Relaxed crystal structures

MnCrS2Cl (Pnma), relaxed in r2SCAN:
{"group": "Pnma", "cell": {"a": 8.216, "b": 3.544, "c": 13.058}, "sites": [["Mn", "4c", 0.6305, 0.75, 0.095], ["Cr", "4c", 0.1274, 0.25, 0.0805], ["Cl", "4c", 0.1417, 0.25, 0.269], ["S", "4c", 0.9381, 0.75, 0.0942], ["S", "4c", 0.3323, 0.75, 0.0537]]}

Cr2S2Cl (Pnma), relaxed in r2SCAN:
{"group": "Pnma", "cell": {"a": 8.154, "b": 3.558, "c": 12.941}, "sites": [["Cr", "4c", 0.632, 0.75, 0.0891], ["Cr", "4c", 0.1193, 0.25, 0.0842], ["Cl", "4c", 0.1249, 0.25, 0.2776], ["S", "4c", 0.9264, 0.75, 0.0972], ["S", "4c", 0.3365, 0.75, 0.0502]]}

MnCrSe2Br (Pnma), relaxed in r2SCAN:
{"group": "Pnma", "cell": {"a": 8.683, "b": 3.763, "c": 13.86}, "sites": [["Mn", "4c", 0.6293, 0.75, 0.0924], ["Cr", "4c", 0.1249, 0.25, 0.0799], ["Br", "4c", 0.139, 0.25, 0.2714], ["Se", "4c", 0.9354, 0.75, 0.0956], ["Se", "4c", 0.3335, 0.75, 0.0514]]}

NiCrS2Cl (Pnma), relaxed in r2SCAN:
{"group": "Pnma", "cell": {"a": 7.946, "b": 3.468, "c": 12.661}, "sites": [["Ni", "4c", 0.6349, 0.75, 0.0907], ["Cr", "4c", 0.1272, 0.25, 0.086], ["Cl", "4c", 0.1264, 0.25, 0.2795], ["S", "4c", 0.9301, 0.75, 0.0952], ["S", "4c", 0.3427, 0.75, 0.0519]]}

CoVO3 (Pnma), relaxed in r2SCAN:
{"group": "Pnma", "cell": {"a": 6.251, "b": 2.971, "c": 10.963}, "sites": [["Co", "4c", 0.6208, 0.75, 0.1209], ["V", "4c", 0.1286, 0.25, 0.1039], ["O", "4c", 0.1285, 0.25, 0.2614], ["O", "4c", 0.9254, 0.75, 0.0849], ["O", "4c", 0.328, 0.75, 0.0634]]}

CuMnO3 (Pnma), relaxed in r2SCAN:
{"group": "Pnma", "cell": {"a": 6.106, "b": 2.912, "c": 11.284}, "sites": [["Cu", "4c", 0.6128, 0.75, 0.1386], ["Mn", "4c", 0.1227, 0.25, 0.0975], ["O", "4c", 0.116, 0.25, 0.2532], ["O", "4c", 0.9126, 0.75, 0.0812], ["O", "4c", 0.3199, 0.75, 0.0813]]}
